Relaxed structures from a DFT study of interstitial H near the interface of amorphous HfO2 on amorphous InGa3Zn2O8

They can include metastable forms and reference structures, such as a clean host or a free molecule. Learned potentials proposed many of the starting structures, and made any amorphous part.

A periodic cell (Ga30HHf40In10O160Zn20, net moment 1 μB), relaxed in HSE06:
261
Lattice="11 0 0 0 11 0 0 0 25.96" pbc="T T T"
Ga 0.85 4.816 0.2
O 0.621 1.313 0.372
Ga 1.811 9.314 0.557
O 4.303 10.964 0.649
O 4.513 5.713 0.709
O 0.583 7.971 0.773
O 3.461 8.435 0.898
Zn 4.761 1.874 0.987
O 10.26 5.803 0.95
In 9.722 2.418 1.091
O 7.684 9.949 1.296
Zn 7.274 0.834 1.706
O 1.83 5.481 1.672
O 7.191 5.839 1.697
Zn 7.087 7.947 1.778
In 9.758 9.819 1.838
O 1.002 10.331 1.916
Ga 1.386 1.276 2.119
O 6.225 2.592 2.132
Zn 5.73 4.551 2.102
Ga 4.504 9.756 2.086
O 3.139 2.004 2.151
Ga 0.512 6.751 2.263
O 9.051 7.789 2.314
O 0.579 3.019 2.373
In 3.464 6.744 2.447
O 9.322 0.853 2.472
O 8.888 3.699 2.543
Ga 8.902 5.579 2.528
Zn 2.629 3.816 2.694
O 5.232 8.065 2.827
O 5.761 0.035 2.994
O 1.707 7.844 3.139
O 4.237 4.878 3.349
O 3.318 10.156 3.436
O 10.596 5.771 3.545
Zn 7.561 2.83 3.635
Zn 4.039 0.991 3.682
Ga 1.485 9.658 3.709
Ga 0.172 4.051 3.883
O 1.166 0.759 4.043
O 10.291 9.644 3.979
O 8.189 6.056 4.272
In 10.083 0.791 4.51
In 9.045 7.959 4.477
Ga 6.731 10.656 4.491
O 1.906 4.253 4.56
Ga 5.451 7.88 4.677
O 7.095 8.888 4.663
O 3.503 6.878 4.809
O 8.017 0.971 4.95
O 10.255 2.96 5.044
O 6.623 3.579 5.089
Ga 3.482 5.029 5.144
O 3.708 1.994 5.223
Ga 7.231 5.206 5.545
O 1.61 9.318 5.562
O 5.909 6.45 5.692
O 5.88 0.228 6.016
In 1.912 1.335 5.976
Ga 2.754 8.014 6.018
Zn 5.1 2.884 6.159
O 4.553 8.71 6.292
O 9.71 7.921 6.442
O 10.813 0.351 6.547
Zn 0.002 9.341 6.65
Ga 7.474 1.104 6.787
Ga 10.443 3.389 6.818
O 4.088 4.504 6.823
Ga 4.697 10.379 7.12
O 1.073 2.685 7.328
O 10.506 5.143 7.315
O 7.915 5.245 7.287
O 3.013 0.117 7.369
Zn 5.709 7.294 7.363
O 2.036 7.324 7.549
O 6.34 2.329 7.586
O 9.104 2.323 7.614
Ga 9.162 6.622 7.615
O 8.326 10.776 7.841
Ga 9.967 0.62 8.233
Zn 0.961 5.813 8.244
O 7.388 7.689 8.307
O 5.774 10.413 8.621
In 7.697 3.64 8.67
Ga 4.214 4.654 8.746
O 0.353 9.878 8.664
O 4.594 6.671 8.808
Ga 7.458 9.456 8.9
Ga 2.135 10.454 8.854
Zn 1.748 2.688 9.066
Zn 5.534 1.482 9.194
O 3.791 2.844 9.174
O 10.187 6.971 9.222
Ga 2.903 7.397 9.208
O 3.463 9.234 9.29
O 2.434 5.448 9.531
O 6 4.632 9.605
O 1.949 0.815 10.066
O 9.963 0.995 10.079
O 7.196 2.09 10.108
In 6.334 6.66 10.137
Ga 10.779 8.715 10.059
O 8.946 9.345 10.225
O 1.507 7.871 10.383
O 8.844 4.26 10.479
Ga 4.726 9.86 10.532
O 6.306 8.863 10.573
O 0.954 3.358 10.673
Ga 9.504 5.987 10.681
O 4.895 0.634 10.846
Ga 8.353 0.971 10.983
In 3.425 2.001 11.154
Zn 0.474 0.479 11.313
O 8.076 6.92 11.266
Ga 1.786 4.913 11.372
Zn 7.228 3.547 11.534
O 3.432 4.017 11.735
O 10.987 5.655 11.68
Ga 7.861 8.869 11.718
O 4.996 6.651 11.76
O 0.399 9.556 11.852
In 10.293 3.289 12.027
Ga 1.973 8.345 12.138
O 3.758 9.217 12.127
O 7.692 10.77 12.203
O 8.437 2.173 12.475
Ga 4.679 5.052 12.489
O 2.166 6.563 12.786
O 0.181 1.548 12.88
O 2.981 1.165 13.001
O 6.133 4.056 12.956
Zn 5.414 8.008 13.036
O 1.25 4.078 13.278
O 7.242 8.399 13.365
O 10.191 7.682 13.572
O 9.672 4.452 13.716
Zn 10.517 9.597 13.697
Zn 3.254 10.361 13.655
Hf 0.14 5.883 13.8
Hf 7.649 0.949 13.993
Hf 1.707 2.321 13.986
O 2.113 8.674 14.178
O 4.317 5.343 14.338
Zn 8.51 7.47 14.464
H 5.754 9.989 14.519
O 5.927 2 14.743
Hf 3.165 6.971 14.741
O 8.978 10.68 14.68
O 4.883 8.107 14.908
Hf 5.647 3.993 15.042
O 0.481 10.553 15.087
O 8.757 2.179 15.226
O 6.143 10.536 15.213
O 1.596 5.801 15.284
O 3.274 2.712 15.463
O 7.265 5.022 15.542
O 3.35 10.691 15.556
O 0.735 2.016 15.712
Hf 9.143 4.17 15.727
O 10.081 5.972 15.686
Hf 10.098 0.792 16.02
Hf 4.602 1.118 16.104
O 7.894 7.772 16.218
Hf 1.614 9.403 16.22
Hf 6.135 8.716 16.571
O 2.755 7.647 16.658
O 0.052 8.078 16.781
O 5.457 3.833 17.043
O 10.988 4.012 16.966
Hf 0.673 6.141 17.065
Hf 1.901 2.978 17.156
O 5.453 7.042 17.498
O 10.098 10.336 17.473
O 5.931 1.082 17.603
O 8.468 4.224 17.645
Hf 9.173 8.434 17.742
O 9.602 1.772 17.826
Hf 6.871 5.523 17.814
O 3.523 1.839 17.854
O 7.499 9.63 17.889
O 2.236 10.069 17.929
O 2.17 4.827 17.985
O 4.997 9.537 18.084
Hf 3.648 8.009 18.523
O 1.107 1.782 18.564
O 8.226 6.785 18.682
Hf 5.303 2.759 18.835
Hf 10.078 3.576 18.845
O 10.745 5.697 18.876
O 1.652 7.484 19.044
Hf 10.054 0.367 19.222
Hf 6.404 10.847 19.243
Hf 2.66 0.481 19.336
O 6.1 4.67 19.427
O 10.121 8.38 19.546
O 3.828 6.36 19.678
O 6.934 2.014 19.793
Hf 1.756 5.582 19.938
O 4.62 0.888 19.979
O 3.234 9.368 20.148
O 0.764 10.741 20.137
O 8.364 10.731 20.105
O 8.851 4.448 20.2
O 0.717 3.856 20.303
O 9.867 2.029 20.423
O 4.191 3.386 20.435
Hf 9.448 6.427 20.425
Hf 0.946 8.738 20.561
O 6.149 9.715 20.978
O 2.344 1.575 21.151
Hf 4.72 5.262 21.212
Hf 7.607 3.225 21.271
O 0.394 6.732 21.267
O 8.069 7.639 21.312
Hf 0.533 2.259 21.534
O 2.638 5.543 21.752
Hf 8.124 9.575 21.816
Hf 4.363 9.011 21.896
O 10.295 9.444 21.932
Hf 4.193 1.973 22.023
O 6.625 4.861 21.973
O 5.285 7.139 22.001
O 2.264 8.388 22.181
O 9.114 5.636 22.415
O 6.212 2.113 22.486
O 4.207 10.933 22.528
O 8.68 2.789 22.925
O 4.227 3.938 22.905
Hf 7.237 6.63 22.929
O 0.445 3.446 23.121
Hf 1.615 6.711 23.093
O 0.422 0.903 23.233
O 7.231 8.652 23.488
O 8.69 10.704 23.491
Hf 10.678 10.111 23.758
Hf 9.627 4.365 23.88
O 3.151 1.681 24.024
O 0.296 8.152 23.956
O 4.282 8.897 24.02
Hf 7.088 2.168 24.395
O 3.11 6.335 24.395
O 0.3 5.751 24.517
O 5.796 5.931 24.451
Hf 3.911 10.832 24.566
O 6.072 0.272 24.661
Hf 1.249 2.166 24.663
O 8.509 6.472 24.683
Hf 4.132 4.459 24.797
O 1.913 10.247 24.953
O 8.01 3.885 25.054
Hf 7.499 9.93 25.142
O 5.407 2.97 25.386
Hf 10.182 7.324 25.408
Hf 4.644 7.425 25.36
O 10.656 3.468 25.524
O 2.314 3.803 25.461
O 9.609 9.373 25.518
Zn 7.203 5.453 25.8
O 8.202 1.255 25.866
O 6.312 8.341 25.943

A periodic cell (Ga30Hf40In10O160Zn20), relaxed in r2SCAN:
260
Lattice="11 0 0 0 11 0 0 0 25.96" pbc="T T T"
O 6.263 8.393 0.006
Ga 0.854 4.845 0.182
O 0.608 1.328 0.394
Ga 1.79 9.368 0.556
O 4.496 5.738 0.728
O 4.254 10.982 0.654
O 0.502 8.076 0.842
O 10.264 5.847 0.944
O 3.42 8.452 0.91
Zn 4.737 1.883 0.967
In 9.744 2.424 1.113
O 7.705 9.956 1.307
Zn 7.276 0.85 1.711
O 1.818 5.51 1.668
O 7.172 5.867 1.699
Zn 7.063 7.977 1.78
In 9.771 9.829 1.854
Zn 5.672 4.587 2.007
O 1.013 10.371 1.952
O 6.201 2.632 2.091
Ga 4.468 9.765 2.086
Ga 1.387 1.288 2.152
O 3.138 2.012 2.165
Ga 0.515 6.786 2.275
O 0.572 3.03 2.395
O 9.007 7.786 2.357
O 8.927 3.767 2.535
Ga 8.901 5.66 2.518
In 3.455 6.74 2.468
O 9.268 0.887 2.55
Zn 2.599 3.822 2.69
O 5.209 8.067 2.841
O 5.77 0.049 2.936
O 1.712 7.865 3.179
O 4.235 4.833 3.342
Zn 7.493 3.023 3.514
O 3.324 10.186 3.477
O 10.596 5.813 3.56
Zn 4.071 1.013 3.709
Ga 1.475 9.684 3.751
Ga 0.124 4.07 3.893
O 10.303 9.647 4.002
O 1.134 0.771 4.086
O 8.194 6.045 4.301
Ga 6.702 10.6 4.437
In 9.047 7.963 4.516
In 10.029 0.802 4.6
O 1.869 4.263 4.559
Ga 5.431 7.806 4.687
O 7.056 8.835 4.699
O 3.506 6.802 4.809
O 10.227 2.977 5.084
O 6.67 3.539 5.092
Ga 3.495 4.925 5.146
O 8.019 0.677 5.193
O 3.689 2.131 5.169
Ga 7.27 5.168 5.582
O 1.609 9.298 5.599
O 5.918 6.387 5.716
O 5.618 0.199 5.825
In 1.928 1.389 5.975
Ga 2.711 7.934 5.994
Zn 5.171 2.813 6.149
O 4.521 8.611 6.311
O 9.709 7.962 6.486
O 10.895 0.407 6.63
Zn 0.01 9.377 6.711
Ga 10.517 3.447 6.844
O 4.143 4.447 6.826
Ga 7.184 0.648 6.928
Ga 4.605 10.29 7.08
O 10.577 5.231 7.231
O 1.208 2.831 7.294
O 7.974 5.192 7.312
O 2.992 0.13 7.378
Zn 5.737 7.263 7.368
O 6.405 2.213 7.557
Ga 9.198 6.609 7.625
O 2.046 7.302 7.568
O 9.345 2.439 7.844
O 8.47 10.69 7.922
Ga 9.992 0.705 8.296
Zn 0.994 5.778 8.28
O 7.431 7.629 8.308
O 6.011 10.485 8.285
In 7.739 3.543 8.678
Ga 4.222 4.601 8.736
O 0.391 9.819 8.696
O 4.62 6.636 8.805
Ga 7.536 9.384 8.943
Ga 2.161 10.409 8.872
Zn 1.747 2.647 9.065
Zn 5.504 1.497 9.176
O 3.807 2.783 9.162
Ga 2.948 7.378 9.205
O 3.591 9.237 9.211
O 10.225 6.926 9.252
O 6.012 4.567 9.547
O 2.457 5.414 9.531
O 1.931 0.767 10.074
O 7.181 2.016 10.13
In 6.347 6.591 10.124
Ga 10.809 8.668 10.091
O 9.955 0.933 10.178
O 8.976 9.268 10.29
O 1.597 7.899 10.386
O 8.849 4.195 10.511
O 6.33 8.874 10.494
O 4.86 0.552 10.729
O 0.99 3.291 10.681
Ga 9.514 5.921 10.699
Ga 4.694 9.764 10.657
Ga 8.319 0.891 11.059
In 3.418 1.958 11.164
O 8.069 6.851 11.253
Zn 0.484 0.392 11.358
Ga 1.806 4.854 11.399
Zn 7.252 3.454 11.594
O 3.49 4.003 11.67
O 0.009 5.598 11.672
O 5.011 6.687 11.753
Ga 7.869 8.783 11.763
O 0.374 9.479 11.871
In 10.28 3.168 12.023
Ga 1.954 8.307 12.194
O 3.753 9.176 12.171
O 7.606 10.668 12.241
O 8.402 2.077 12.524
Ga 4.688 5.068 12.468
O 2.171 6.508 12.781
O 0.202 1.475 12.9
O 6.163 4.112 12.939
O 3.033 1.101 13.008
Zn 5.482 7.925 13.153
O 1.308 4.006 13.261
O 7.319 8.254 13.414
O 10.199 7.6 13.545
O 9.707 4.339 13.726
Zn 10.47 9.506 13.744
Zn 3.381 10.3 13.734
Hf 0.141 5.796 13.793
Hf 1.741 2.25 14.012
Hf 7.507 0.757 14.098
O 2.092 8.64 14.172
O 4.289 5.328 14.307
Zn 8.565 7.289 14.56
O 5.864 2.041 14.714
O 8.953 10.575 14.732
Hf 3.134 6.944 14.759
O 4.842 8.059 14.936
Hf 5.635 4.004 15.032
O 0.462 10.546 15.046
O 8.655 2.101 15.263
O 1.572 5.743 15.289
O 6.109 10.621 15.262
O 3.263 2.685 15.469
O 7.282 5.037 15.494
O 3.278 10.682 15.596
O 0.705 2.012 15.72
Hf 9.107 4.092 15.74
O 10.022 5.941 15.652
Hf 10.072 0.78 16.006
Hf 4.67 1.04 16.098
O 7.846 7.765 16.249
Hf 1.569 9.417 16.231
Hf 6.137 8.884 16.45
O 2.697 7.645 16.659
O 10.991 8.064 16.75
O 5.439 3.959 17.034
O 10.966 4.021 16.969
Hf 0.633 6.14 17.05
Hf 1.907 2.974 17.152
O 5.431 7.178 17.52
O 10.165 10.352 17.477
O 5.993 1.212 17.611
O 8.438 4.273 17.655
Hf 9.144 8.471 17.745
O 9.598 1.799 17.818
Hf 6.845 5.652 17.767
O 3.541 1.851 17.865
O 7.516 9.715 17.862
O 2.162 4.834 17.98
O 4.97 9.702 17.97
O 2.198 10.055 17.958
Hf 3.672 8.083 18.475
O 1.109 1.781 18.573
O 8.226 6.836 18.708
Hf 5.318 2.852 18.803
Hf 10.054 3.615 18.846
O 10.735 5.731 18.875
O 1.655 7.527 19.046
Hf 10.083 0.405 19.216
Hf 6.427 10.931 19.215
Hf 2.698 0.499 19.329
O 6.08 4.795 19.396
O 10.118 8.426 19.547
O 3.83 6.43 19.662
O 6.947 2.104 19.797
Hf 1.771 5.622 19.916
O 4.655 0.94 19.991
O 3.287 9.425 20.133
O 8.376 10.791 20.104
O 8.857 4.499 20.227
O 0.776 10.788 20.178
O 0.725 3.891 20.301
O 9.865 2.072 20.423
O 4.198 3.437 20.414
Hf 9.449 6.471 20.438
Hf 0.949 8.775 20.54
O 6.152 9.742 20.928
O 2.374 1.597 21.143
Hf 4.743 5.316 21.163
Hf 7.639 3.252 21.292
O 0.389 6.765 21.271
O 8.069 7.675 21.332
Hf 0.559 2.28 21.508
O 2.653 5.58 21.736
Hf 8.107 9.622 21.804
Hf 4.384 9.046 21.877
O 10.274 9.46 21.939
Hf 4.223 2.006 21.994
O 6.638 4.893 21.966
O 5.29 7.171 22.005
O 2.276 8.426 22.158
O 6.236 2.137 22.506
O 9.116 5.678 22.469
O 4.25 10.967 22.529
O 8.723 2.774 22.935
O 4.24 3.965 22.886
Hf 7.225 6.669 22.944
O 0.482 3.46 23.116
Hf 1.622 6.748 23.07
O 0.421 0.928 23.225
O 7.154 8.715 23.469
O 8.664 10.749 23.489
Hf 10.663 10.146 23.749
Hf 9.669 4.35 23.854
O 3.163 1.713 24.023
O 0.334 8.199 23.974
O 4.25 8.919 24.023
Hf 7.103 2.199 24.409
O 3.093 6.347 24.4
O 0.296 5.782 24.505
O 5.78 5.961 24.464
Hf 3.914 10.861 24.559
O 6.073 0.31 24.709
Hf 1.26 2.162 24.667
O 8.45 6.646 24.729
Hf 4.129 4.473 24.768
O 8.009 3.958 25.011
O 1.898 10.309 24.956
Hf 7.49 9.937 25.136
O 5.412 3.001 25.392
Hf 10.185 7.36 25.395
Hf 4.613 7.451 25.359
O 10.663 3.489 25.528
O 2.317 3.816 25.467
O 9.6 9.419 25.506
Zn 7.215 5.508 25.796
O 8.217 1.31 25.903
